Relaxed point defects in LiZrScHfS6 (C2)

Each is one defect in a periodic cell, named by the atoms that it adds and removes. Nearby atoms may have rearranged, and its site needn't be the most stable one. Unless it was free, the lattice is the bulk crystal's, which may come from another functional.

One S vacancy (Hf6Li6S35Sc6Zr6, net moment 1.4 μB), relaxed in r2SCAN+rVV10:
59
Lattice="0 11.0026 0 -7.4102 -16.5039 -6.0883 -4.2168 0 12.1491" pbc="T T T"
S -6.336 -12.865 -4.632
S -6.373 -9.102 -4.65
Li -5.346 -10.998 -3.067
S -7.44 -7.302 -1.455
S -4.254 -5.528 -1.452
S -4.21 1.833 -1.451
S -7.386 -11.028 -1.448
S -7.395 -3.671 -1.449
S -4.248 -1.812 -1.449
Sc -9.498 -14.67 0.025
Zr -9.495 -11.006 0.024
Sc -6.339 -9.172 -0.011
Hf -9.502 -7.344 0.021
Zr -6.371 -5.503 0.021
Sc -3.242 -3.69 0.017
Hf -6.339 -1.832 -0.011
Zr -3.162 0.003 -0.002
Hf -3.226 3.68 0.008
Zr -0.009 5.502 0.005
S -2.014 -1.825 1.423
S -5.281 -0.028 1.44
S -2.076 1.851 1.425
S -2.145 5.477 1.443
S -8.413 -12.821 1.463
S -8.455 -9.161 1.46
S -5.272 -7.328 1.46
S -8.481 -5.53 1.479
S -5.315 -3.657 1.46
Li -4.078 5.511 3.004
Li -7.369 0.004 3.053
Li -1.3 0.02 3.159
S -6.143 -5.522 4.517
S -9.487 -11.033 4.622
S -3.164 3.674 4.646
S -9.57 -7.265 4.689
S -9.527 -3.695 4.666
S -6.358 -1.819 4.655
S -3.169 -0.025 4.68
S -6.309 1.841 4.657
S -3.124 7.348 4.652
Zr -8.14 -5.489 5.795
Sc -8.466 -9.167 6.081
Sc -5.203 -3.626 6.114
Hf -8.476 -1.828 6.09
Zr -5.308 -0.017 6.101
Hf -5.192 3.6 6.12
S -7.399 -7.248 7.444
S -7.436 -3.737 7.457
S -7.434 -0.032 7.542
S -4.229 5.471 7.533
S -4.192 -1.811 7.566
S -4.237 1.831 7.571
Li -6.445 -5.54 9.043
Li -3.172 0.003 9.134
S -5.387 3.751 10.618
S -5.368 7.246 10.571
S -5.148 -0.021 10.817
Hf -4.361 8.873 11.948
Sc -4.327 2.084 11.992
